Relaxed surfaces of Lu2Ru2O7 (Fd-3m)

Miller indices refer to the conventional cell with roughly a = 10.1 Å. A slab's termination, or an adsorbate's site, needn't be the most stable one. Unless it was free, the lattice is the bulk crystal's, which may come from another functional.

A (111) slab (16 Lu, 56 O and 16 Ru atoms), relaxed in r2SCAN with the first 38 atoms held:
88
Lattice="7.1086 0 0 0 12.3068 0 0 0 25.4081" pbc="T T F"
O 3.554 4.099 10.32
O 0 10.252 10.32
Lu 3.537 2.047 11.046
Ru 7.101 2.047 11.046
Lu 5.331 5.134 11.032
Ru 3.546 8.201 11.046
Lu 7.091 8.201 11.046
Lu 1.777 11.288 11.032
Lu 1.777 5.114 11.06
Lu 5.331 11.268 11.06
O 0 6.149 11.771
O 3.554 12.303 11.771
O 0 0.299 11.985
O 1.531 2.93 11.972
O 5.593 2.921 11.984
O 3.554 6.452 11.985
O 2.039 9.075 11.984
O 5.085 9.084 11.972
O 3.554 2.349 13.436
O 2.024 4.98 13.423
O 5.07 4.972 13.435
O 0 8.502 13.436
O 1.516 11.125 13.435
O 5.578 11.134 13.423
Ru 5.331 3.076 13.941
Lu 0.017 6.148 13.947
Ru 3.562 6.148 13.947
Ru 1.777 9.229 13.941
Ru 0.008 12.301 13.947
Lu 3.572 12.301 13.947
Ru 1.777 3.067 13.953
Ru 5.331 9.22 13.953
O 1.516 1.171 14.459
O 5.578 1.162 14.471
O 0 3.793 14.458
O 2.024 7.315 14.471
O 5.07 7.324 14.459
O 3.554 9.947 14.458
O 1.478 2.905 7.637
O 5.032 9.058 7.637
O 7.097 0.345 7.658
O 5.602 2.919 7.652
O 3.543 6.498 7.658
O 2.048 9.072 7.652
Ru 5.391 1.049 8.21
Ru 1.734 1.05 8.188
Ru 0.009 4.021 8.205
Lu 3.564 4.098 8.222
Ru 1.837 7.203 8.21
Ru 5.288 7.204 8.188
Ru 3.563 10.174 8.205
Lu 0.01 10.252 8.222
O 3.559 1.792 8.688
O 1.557 5.245 8.699
O 5.545 5.245 8.684
O 0.004 7.945 8.688
O 1.99 11.399 8.684
O 5.112 11.399 8.699
O 1.513 1.171 10.105
O 5.581 1.176 10.133
O 7.098 3.795 10.133
O 2.027 7.329 10.133
O 5.067 7.325 10.105
O 3.544 9.948 10.133
O 3.557 5.804 15.849
O 0.002 11.957 15.849
O 5.052 3.236 15.868
O 2.07 3.252 15.853
O 1.498 9.39 15.868
O 5.624 9.405 15.853
O 7.106 6.143 16.079
O 3.552 12.296 16.079
Lu 1.751 1.025 16.809
Lu 5.349 1.048 16.8
Lu 7.1 4.063 16.804
Lu 1.795 7.201 16.8
Lu 5.305 7.178 16.809
Lu 3.546 10.217 16.804
Ru 3.547 4.102 17.002
Ru 7.102 10.255 17.002
O 0.004 2.04 17.458
O 3.558 8.193 17.458
O 3.551 2.32 17.725
O 2.016 4.986 17.738
O 5.089 4.989 17.732
O 7.106 8.474 17.725
O 1.534 11.142 17.732
O 5.57 11.139 17.738

A (110) slab (16 Lu, 56 O and 16 Ru atoms, net moment 0.2 μB), relaxed in r2SCAN with the first 32 atoms held:
88
Lattice="7.1086 0 0 0 10.0462 0 0 0 29.9802" pbc="T T F"
O 3.554 0.885 13.213
O 0 1.256 13.213
Lu 1.777 2.512 13.196
Lu 5.331 2.512 13.23
O 3.554 3.767 13.213
O 0 4.138 13.213
O 3.554 6.65 13.213
Ru 1.777 7.535 13.221
Ru 5.331 7.535 13.205
O 0 8.419 13.213
O 1.516 6.279 14.729
O 5.578 6.279 14.744
O 2.039 8.79 14.729
O 5.085 8.79 14.744
Ru 3.546 0 14.99
Lu 7.091 0 14.99
Ru 0.008 5.023 14.99
Lu 3.572 5.023 14.99
O 5.085 1.256 15.237
O 5.578 3.767 15.237
O 2.039 1.256 15.252
O 1.516 3.767 15.252
O 0 1.627 16.767
Ru 1.777 2.512 16.759
Ru 5.331 2.512 16.775
O 3.554 3.396 16.767
O 0 5.908 16.767
O 3.554 6.279 16.767
Lu 1.777 7.535 16.784
Lu 5.331 7.535 16.75
O 0 8.79 16.767
O 3.554 9.162 16.767
O 1.908 8.687 7.77
O 5.172 8.708 7.754
Ru 3.556 9.772 7.975
Lu 0.023 9.98 8.097
O 2.109 1.141 8.189
O 5.051 1.153 8.186
O 0.013 1.492 9.678
Ru 1.846 2.344 9.659
Ru 5.275 2.339 9.66
O 3.553 3.181 9.653
O 7.102 5.971 9.654
O 3.554 6.294 9.679
Lu 1.783 7.459 9.728
Lu 5.319 7.454 9.736
O 7.096 8.766 9.75
O 3.547 9.103 9.744
O 1.521 3.72 11.118
O 5.593 3.736 11.083
O 2.027 1.232 11.215
O 5.09 1.215 11.2
Lu 3.539 4.947 11.307
Ru 7.102 5.024 11.34
Lu 0.012 9.986 11.501
Ru 3.56 10.039 11.451
O 1.534 6.227 11.724
O 5.575 6.22 11.739
O 2.024 8.776 11.696
O 5.076 8.774 11.707
O 5.088 1.197 18.241
O 2.02 1.203 18.257
O 1.53 3.753 18.285
O 5.587 3.751 18.273
Lu 3.542 4.963 18.48
Ru 7.103 5.015 18.53
Ru 3.561 0.001 18.64
Lu 0.015 9.97 18.673
O 5.573 6.238 18.781
O 1.527 6.255 18.766
O 2.033 8.743 18.862
O 5.07 8.759 18.897
Lu 5.344 2.431 20.244
O 3.567 3.743 20.231
O 0.008 4.079 20.236
O 3.56 0.947 20.327
O 0.001 1.271 20.301
Lu 1.771 2.436 20.252
O 3.542 6.515 20.303
Ru 1.708 7.367 20.321
Ru 5.388 7.362 20.32
O 0.001 8.204 20.327
O 1.446 6.164 21.792
O 5.612 6.176 21.794
Lu 3.531 4.957 21.883
Ru 7.106 4.749 22.005
O 1.646 3.664 22.21
O 5.491 3.685 22.226

A (210) slab (24 Lu, 84 O and 24 Ru atoms), relaxed in r2SCAN with the first 48 atoms held:
132
Lattice="10.053 0 0 5.0265 11.2335 0 0 0 28.5596" pbc="T T F"
O 3.77 4.715 11.949
O 6.283 10.664 12.115
O 9.145 10.664 12.115
O 13.474 10.664 12.115
O 8.796 5.379 12.281
O 11.31 4.881 12.446
Ru 2.508 3.364 12.672
Lu 7.552 3.356 12.688
Lu 5.014 8.984 12.666
Ru 10.059 8.976 12.682
O 3.77 1.832 12.927
O 6.283 1.344 13.073
O 3.77 7.293 13.239
O 6.653 7.293 13.239
O 10.94 7.293 13.239
O 1.257 2.008 13.405
O 8.796 1.52 13.551
Lu 5.014 5.602 13.812
Ru 10.059 5.61 13.796
Lu 7.552 11.23 13.79
Ru 12.561 11.222 13.806
O 11.31 9.705 14.032
O 8.796 9.207 14.197
O 3.421 3.922 14.363
O 6.283 3.922 14.363
O 9.145 3.922 14.363
O 13.823 9.871 14.529
O 6.283 9.374 14.694
Lu 5.014 2.242 14.914
Ru 10.059 2.235 14.93
Lu 12.578 7.848 14.936
Ru 7.534 7.856 14.92
O 8.796 6.324 15.175
O 11.31 5.836 15.321
O 0.887 0.552 15.487
O 3.77 0.552 15.487
O 6.653 0.552 15.487
O 6.283 6.5 15.653
O 3.77 6.012 15.798
Lu 7.552 4.489 16.038
Ru 5.032 10.102 16.044
Ru 2.508 4.481 16.053
Lu 10.041 10.094 16.059
O 11.31 2.963 16.28
O 8.796 2.466 16.444
O 4.118 8.415 16.61
O 8.448 8.415 16.61
O 11.31 8.415 16.61
O 9.588 0.439 6.73
O 3.157 1.414 7.698
O 6.382 1.442 7.718
O 3.701 7.37 7.888
Ru 5.033 11.17 8.23
O 6.335 6.821 8.313
Lu 4.969 0.163 8.386
Lu 2.839 5.419 8.436
Ru 7.554 5.455 8.44
O 11.463 3.666 8.5
O 8.729 3.98 8.52
O 5.72 9.51 8.671
O 8.85 9.536 8.807
O 11.618 9.562 8.79
O 6.218 4.275 8.939
Ru 2.493 2.227 9.184
Lu 7.367 2.283 9.237
O 3.818 3.656 9.2
Ru 4.97 7.76 9.178
O 1.135 0.772 9.537
Lu 10.144 8.076 9.544
O 8.738 0.264 9.569
O 11.407 6.196 9.726
O 8.592 6.264 9.803
O 4.175 6.129 10.012
O 3.694 0.906 10.112
Lu 10.132 4.355 10.215
O 6.275 0.42 10.296
Lu 7.508 10.027 10.347
Ru 12.55 10.096 10.324
Ru 5.075 4.428 10.503
O 13.825 8.553 10.56
O 6.286 8.057 10.791
O 1.635 2.806 10.973
O 8.811 2.802 11.003
O 5.93 2.799 11.053
O 11.386 8.718 11.231
O 8.804 8.286 11.331
Ru 5.011 1.108 11.591
Lu 10.031 1.148 11.623
Ru 7.567 6.737 11.563
Lu 12.559 6.715 11.573
O 6.303 5.221 11.813
O 3.802 3.214 16.799
O 6.244 2.635 16.868
Lu 10.052 6.707 16.985
Lu 2.501 1.154 17.119
Ru 7.512 1.114 17.209
Ru 5.003 6.744 17.157
O 13.756 10.748 17.366
O 6.331 10.344 17.489
O 5.956 5.093 17.676
O 8.788 5.125 17.71
O 11.602 5.12 17.666
O 11.252 10.973 17.97
O 8.746 10.59 18.064
Ru 5.139 3.412 18.341
Lu 10 3.366 18.435
Ru 7.669 9.005 18.365
O 6.345 7.47 18.469
Lu 12.347 9.061 18.494
O 4.109 1.715 18.711
O 8.604 1.463 18.948
O 1.304 1.637 18.928
O 3.671 6.914 18.865
O 10.753 7.111 19.132
Lu 5.055 11.053 19.101
Lu 7.417 5.481 19.317
Ru 12.377 5.531 19.35
Ru 4.84 0.075 19.546
O 3.684 4.199 19.503
Ru 7.144 2.496 19.734
O 13.915 9.462 19.925
O 8.555 3.806 19.973
Ru 9.263 8.028 19.974
O 10.488 9.504 19.987
O 6.582 9.66 19.956
O 5.991 3.996 20.088
O 11.32 4.139 20.121
Lu 2.759 2.391 20.236
Lu 5.341 8.042 20.217
O 6.162 1.079 20.391
O 7.794 7.076 20.715
O 3.561 0.464 20.848

A (211) slab (24 Lu, 84 O and 24 Ru atoms, net moment 2 μB), relaxed in r2SCAN with the first 50 atoms held:
132
Lattice="7.1086 0 0 0 17.4084 0 0 0 27.5468" pbc="T T F"
Ru 0.008 2.899 11.722
Lu 3.572 2.899 11.722
O 0 9.427 11.722
Ru 3.546 11.603 11.722
Lu 7.091 11.603 11.722
O 0 13.779 11.722
O 3.554 5.289 12.025
O 3.554 9.641 12.025
O 1.516 3.837 12.597
O 5.578 3.825 12.606
O 1.531 16.881 12.606
O 5.593 16.893 12.597
Ru 5.331 5.806 12.743
Lu 1.777 14.518 12.738
Ru 1.777 5.793 12.752
Lu 5.331 14.49 12.758
O 2.024 7.774 12.89
O 5.07 7.762 12.899
O 2.039 12.114 12.899
O 5.085 12.126 12.89
O 0 1.958 13.47
O 0 6.31 13.47
O 3.554 2.172 13.773
Lu 0.017 8.7 13.773
Ru 3.562 8.7 13.773
O 3.554 15.228 13.773
Lu 3.537 17.404 13.773
Ru 7.101 17.404 13.773
O 0 11.091 14.077
O 0 15.443 14.077
O 2.039 5.286 14.648
O 5.07 9.639 14.648
O 5.085 5.274 14.657
O 2.024 9.626 14.657
Lu 1.777 2.883 14.809
Lu 5.331 2.911 14.789
Ru 1.777 11.607 14.794
Ru 5.331 11.595 14.803
O 1.531 0.52 14.941
O 5.593 0.507 14.95
O 1.516 13.563 14.95
O 5.578 13.576 14.941
O 3.554 7.759 15.521
O 3.554 12.112 15.521
O 0 3.622 15.825
Ru 3.546 5.798 15.825
Lu 7.091 5.798 15.825
O 0 7.974 15.825
Ru 0.008 14.502 15.825
Lu 3.572 14.502 15.825
O 0.007 2.719 7.549
Lu 3.543 9.23 7.795
O 3.553 11.378 7.884
O 3.526 15.67 8.106
O 1.565 5.368 8.526
O 5.539 5.37 8.518
O 1.671 9.733 8.519
O 5.44 9.72 8.493
O 1.899 0.745 8.743
O 5.126 0.742 8.663
Ru 3.518 17.381 8.658
Lu 1.545 3.085 8.788
Lu 5.552 3.063 8.762
Ru 1.796 11.668 8.772
Ru 5.322 11.65 8.756
O 1.923 13.583 8.768
O 5.131 13.54 8.853
O 0.005 7.767 9.382
Ru 7.103 5.905 9.525
O 3.556 7.956 9.491
O 0 12.086 9.523
O 3.556 3.598 9.598
Ru 3.53 14.462 9.639
Lu 7.105 14.534 9.74
Lu 3.556 5.761 9.786
O 7.094 3.945 10.051
O 7.101 16.8 10.122
Ru 1.794 0 10.641
Lu 1.714 8.642 10.601
Lu 5.404 8.655 10.573
O 2.009 11.128 10.599
O 5.087 11.084 10.584
O 2.035 15.384 10.567
O 5.026 15.397 10.585
Ru 5.316 17.389 10.667
O 5.612 1.972 10.829
O 1.52 6.344 10.85
O 5.591 6.346 10.846
O 1.533 2.001 10.876
O 3.535 13.516 11.401
O 3.563 0.531 11.479
O 3.533 3.884 16.173
O 3.552 16.85 16.192
O 1.526 15.412 16.641
Lu 1.848 8.799 16.739
Lu 5.264 8.799 16.728
O 1.472 11.068 16.69
O 5.653 11.078 16.689
O 5.588 15.403 16.657
Ru 5.31 -0.001 16.914
Ru 1.793 17.405 16.917
O 2.044 1.941 16.964
O 5.047 1.941 16.967
O 2.049 6.379 17.042
O 5.056 6.428 17.07
O 7.1 13.544 17.551
O 7.106 0.664 17.659
Lu 7.093 2.977 17.794
O 3.561 9.477 17.797
Lu 3.565 11.597 17.852
O 3.545 13.863 17.921
Ru 3.54 2.774 18.002
O 0 5.293 18.049
Ru 0.005 11.618 18.019
O 7.104 9.554 18.185
O 1.905 3.728 18.748
O 5.147 3.778 18.657
Lu 1.629 14.429 18.676
Lu 5.467 14.41 18.693
Ru 1.869 5.604 18.821
Ru 5.257 5.644 18.84
O 1.885 16.7 18.771
O 5.213 16.71 18.763
O 1.601 12.155 19.002
O 5.475 12.168 19.006
O 3.53 1.708 19.378
O 3.563 5.783 19.554
O 1.437 7.354 19.594
Ru 7.079 8.359 19.615
Lu 7.105 17.107 19.605
O 5.626 7.365 19.799
O 7.103 15.093 19.948
